Relaxed surfaces of Ba5Pt4PZn3C12K3 (P3m1)

Miller indices refer to the conventional cell with roughly a = 4.3 Å, c = 36.5 Å. A slab's termination, or an adsorbate's site, needn't be the most stable one. Unless it was free, the lattice is the bulk crystal's, which may come from another functional.

A (0001) slab (5 Ba, 12 C, 3 K, 1 P, 4 Pt and 3 Zn atoms), relaxed in r2SCAN+rVV10 with the first 19 atoms held:
28
Lattice="4.3218 0 0 -2.1609 3.7428 0 0 0 48.8621" pbc="T T F"
Ba 0 0 13.258
Zn 2.161 1.248 15.48
Pt 0 2.495 15.51
Ba 0 0 17.834
Pt 2.161 1.248 20.056
Zn 0 2.495 20.159
Ba 0 0 22.578
Pt 0 2.495 24.748
P 2.161 1.248 24.758
Ba 0 0 26.939
Zn 0 2.495 29.393
Pt 2.161 1.248 29.507
Ba 0 0 31.651
C 1.44 0 34.368
C 2.882 0 34.368
C -0.72 1.247 34.368
C 0.72 1.247 34.368
C -1.441 2.495 34.368
C 1.441 2.495 34.368
K 2.161 1.248 7.89
C 1.44 0 10.567
C 2.882 0 10.567
C -0.72 1.247 10.567
C 0.72 1.247 10.567
C -1.441 2.496 10.567
C 1.441 2.496 10.567
K 0 2.495 37.057
K 0 0 40.967

A (11-22) slab (25 Ba, 60 C, 15 K, 5 P, 20 Pt and 15 Zn atoms), relaxed in r2SCAN+rVV10 with the first 48 atoms held:
140
Lattice="7.4856 0 0 0 37.2433 0 0 0 26.5196" pbc="T T F"
P 1.248 1.427 11.381
Pt 6.238 1.417 11.38
Ba 3.743 3.594 11.634
K 4.99 21.676 11.571
C 0 11.056 11.78
C 2.495 11.056 11.781
C 4.99 11.056 11.781
Zn 6.238 6.03 11.919
Pt 1.248 6.144 11.932
Ba 3.743 8.274 12.181
Ba 0 26.997 12.193
Pt 2.495 29.234 12.454
Zn 4.99 29.205 12.451
C 1.247 24.241 12.595
C 3.742 24.241 12.596
C 6.239 24.241 12.596
Ba 0 31.543 12.724
K 6.238 13.62 12.805
Pt 4.99 33.749 12.981
Zn 2.495 33.852 12.993
C 0 10.889 13.212
C 2.495 10.889 13.211
C 4.99 10.889 13.211
K 3.743 17.522 13.261
C 0 24.158 13.311
C 2.496 24.158 13.311
C 4.99 24.158 13.312
Ba 0 36.254 13.274
Pt 2.495 1.166 13.526
P 4.99 1.176 13.527
K 1.248 21.425 13.717
Ba 0 3.343 13.78
C 1.247 10.805 13.927
C 3.743 10.805 13.926
C 6.238 10.805 13.927
Zn 2.495 5.78 14.065
Pt 4.99 5.894 14.078
Ba 0 8.023 14.327
Ba 3.743 26.746 14.339
Zn 1.248 28.954 14.597
Pt 6.238 28.983 14.6
C 0 23.991 14.743
C 2.496 23.991 14.742
C 4.99 23.991 14.742
Ba 3.743 31.292 14.87
K 2.495 13.369 14.952
Pt 1.248 33.498 15.128
Zn 6.238 33.601 15.14
K 2.489 24.503 6.224
K 6.299 11.156 6.487
Ba 7.467 27.706 7.569
K 3.243 13.443 7.874
Zn 4.845 30.111 7.935
Pt 2.371 30.068 8.223
Ba 0.06 32.23 8.269
K 3.856 18.325 8.402
C 3.756 25.198 8.398
C 1.262 25.448 8.498
C 6.24 25.478 8.511
Zn 2.786 34.433 8.585
Pt 5.229 34.313 8.831
C 2.488 11.164 8.898
C 7.483 11.243 8.906
C 4.98 11.323 8.905
Ba 0.003 36.798 8.886
C 2.502 25.009 9.089
C 5.002 25.028 9.085
C 0.004 25.163 9.155
P 5.032 1.647 9.313
Ba 7.428 3.795 9.437
Pt 2.678 1.568 9.563
C 1.249 11.184 9.615
C 3.737 11.184 9.616
C 6.231 11.271 9.62
Ba 3.702 27.58 9.649
Ba 7.355 8.503 9.671
Zn 2.544 6.268 9.792
Pt 4.995 6.34 9.877
Pt 6.141 29.688 10.151
Zn 1.154 29.575 10.312
C 0.005 24.598 10.492
C 2.497 24.607 10.489
C 4.998 24.626 10.487
Ba 3.773 31.878 10.462
Pt 1.405 34.083 10.676
K 0.143 17.559 10.838
Zn 6.412 34.09 10.939
C 1.248 11.105 11.077
C 3.742 11.123 11.077
C 6.235 11.113 11.075
Ba 3.825 36.392 11.11
C 1.253 24.442 11.179
C 3.745 24.482 11.18
C 6.241 24.452 11.178
C 1.246 10.595 15.345
C 3.742 10.57 15.343
C 6.234 10.607 15.344
C 1.251 23.935 15.447
C 3.744 23.93 15.446
C 6.237 23.946 15.446
Ba 3.762 35.893 15.399
P 1.169 0.89 15.566
K 7.336 17.492 15.678
Pt 6.232 0.873 15.755
Ba 3.811 3.156 15.893
C 2.489 10.428 16.036
C 4.991 10.449 16.035
C 7.482 10.449 16.03
Zn 6.382 5.466 16.151
Pt 1.378 5.419 16.373
Pt 2.478 28.815 16.671
Ba 3.82 7.483 16.842
Zn 4.934 28.715 16.765
C 1.256 23.781 16.903
C 3.748 23.9 16.908
C 6.236 23.88 16.907
Ba 0.142 26.523 16.901
Ba 0.008 31.057 17.098
Pt 5.072 33.228 17.202
Zn 2.621 33.328 17.251
Pt 2.604 0.698 17.38
C 7.483 9.886 17.368
C 2.486 10.025 17.439
C 4.986 10.046 17.436
C 0.002 23.813 17.615
C 2.506 23.758 17.618
C 4.998 23.943 17.624
P 4.94 0.627 17.747
Ba 7.425 35.732 17.653
C 1.249 9.576 18.013
C 6.227 9.598 18.022
C 3.732 9.855 18.126
K 3.618 16.775 18.121
Ba 7.452 2.695 18.166
Pt 5.189 5.04 18.252
Zn 2.726 4.889 18.488
K 4.309 21.642 18.628
Ba 0.052 7.324 18.916
K 1.188 23.854 20.039
K 5.007 10.501 20.312

A (11-23) slab (25 Ba, 60 C, 15 K, 5 P, 20 Pt and 15 Zn atoms), relaxed in r2SCAN+rVV10 with the first 57 atoms held:
140
Lattice="7.4856 0 0 3.7428 37.5554 0 0 0 27.4889" pbc="T T F"
Ba 3.743 36.077 11.637
Pt 2.495 0.659 12.012
P 4.99 0.669 12.014
K 6.238 13.134 12.004
Ba 7.486 26.524 12.157
C 2.495 10.384 12.253
C 4.99 10.384 12.254
C 7.486 10.384 12.254
Ba 7.486 2.818 12.39
C 3.742 23.75 12.403
C 6.239 23.75 12.402
C 8.733 23.75 12.401
Zn 4.99 28.713 12.541
Pt 9.981 28.742 12.546
K 3.743 17.003 12.682
Zn 2.495 5.234 12.814
Pt 4.99 5.347 12.833
Ba 7.486 31.032 12.947
C 1.247 10.26 12.963
C 3.743 10.26 12.963
C 6.238 10.26 12.963
C 2.496 23.625 13.111
C 4.99 23.625 13.112
C 7.485 23.626 13.111
Ba 7.486 7.459 13.203
Pt 4.99 33.22 13.33
Zn 9.981 33.322 13.348
K 8.733 20.874 13.361
Ba 7.486 35.704 13.766
P 1.248 0.296 14.142
Pt 6.238 0.286 14.14
K 2.495 12.761 14.133
Ba 3.743 26.151 14.285
C 1.247 10.011 14.382
C 3.743 10.011 14.382
C 6.238 10.011 14.382
Ba 3.743 2.445 14.519
C 2.496 23.377 14.53
C 4.99 23.377 14.53
C 7.485 23.377 14.531
Zn 8.733 28.34 14.669
Pt 6.238 28.369 14.674
K 7.486 16.63 14.811
Zn 6.238 4.861 14.942
Pt 1.248 4.974 14.962
C 2.495 9.887 15.092
C 4.99 9.887 15.091
C 7.486 9.887 15.091
Ba 3.743 30.659 15.075
C 3.742 23.253 15.239
C 6.239 23.252 15.24
C 8.733 23.252 15.24
Ba 3.743 7.086 15.332
K 4.99 20.501 15.489
Pt 8.733 32.847 15.459
Zn 6.238 32.949 15.477
Ba 3.743 35.331 15.894
K 2.635 25.089 5.882
Ba 7.412 27.514 7.651
K 2.352 11.229 7.81
Zn 4.816 29.847 8.072
K 3.663 16.806 8.153
C 3.759 24.888 8.246
C 6.243 25.177 8.37
C 8.748 25.157 8.355
Pt 9.832 29.773 8.359
Ba 7.527 31.98 8.548
K 3.916 21.944 8.906
C 2.5 24.694 8.932
C 5.007 24.722 8.94
C 7.492 24.842 9.003
Zn 10.252 34.193 9.012
Pt 5.207 34.036 9.22
Ba 7.448 36.516 9.413
Ba 3.682 27.227 9.682
P 1.285 1.039 9.956
C 6.231 10.323 10.086
C 1.251 10.38 10.086
C 3.739 10.574 10.085
Pt 6.403 0.973 10.186
Ba 3.684 3.157 10.22
Ba 3.508 7.887 10.318
K 7.364 18.057 10.258
C 2.495 24.239 10.321
C 7.49 24.222 10.32
C 5.002 24.266 10.329
Pt 6.124 29.315 10.259
Zn 8.627 29.207 10.435
Zn 6.271 5.615 10.705
Ba 3.764 31.508 10.694
Pt 1.237 5.641 10.799
C 7.484 10.374 10.788
C 2.487 10.545 10.809
C 4.992 10.498 10.791
C 6.244 24.041 11.003
C 8.736 24.03 10.998
C 3.747 24.08 11.011
Pt 8.866 33.691 11.06
Zn 6.382 33.702 11.312
P 8.645 37.477 16.179
Pt 6.226 37.447 16.368
C 2.494 9.612 16.496
C 4.986 9.6 16.491
C 7.483 9.566 16.485
Ba 7.553 2.162 16.626
C 8.741 23.106 16.683
C 6.234 23.151 16.702
C 3.744 23.304 16.705
Pt 9.99 28.091 16.722
Zn 4.965 27.96 16.818
Zn 2.648 4.443 17.007
Pt 5.133 4.414 17.237
C 1.25 9.414 17.176
C 3.74 9.424 17.175
C 6.228 9.387 17.168
Ba 7.507 30.307 17.265
K 3.792 15.666 17.393
C 7.489 23.064 17.407
C 2.486 23.332 17.401
C 4.999 23.359 17.405
Ba 7.79 25.706 17.355
Pt 5.082 32.483 17.521
Zn 10.12 32.599 17.552
Ba 7.579 6.454 17.773
Pt 10.08 37.202 17.998
Ba 7.401 34.957 18.113
P 4.938 37.128 18.36
C 3.738 8.824 18.501
C 6.224 8.944 18.562
C 1.246 8.971 18.571
K 7.334 11.701 18.555
Ba 3.718 1.588 18.875
Pt 1.458 3.978 19.104
C 2.485 8.512 19.15
C 4.988 8.504 19.139
Zn 6.487 3.781 19.321
C 7.473 8.784 19.257
K 8.911 22.284 19.613
Ba 3.855 6.143 19.813
K 1.094 8.462 21.615
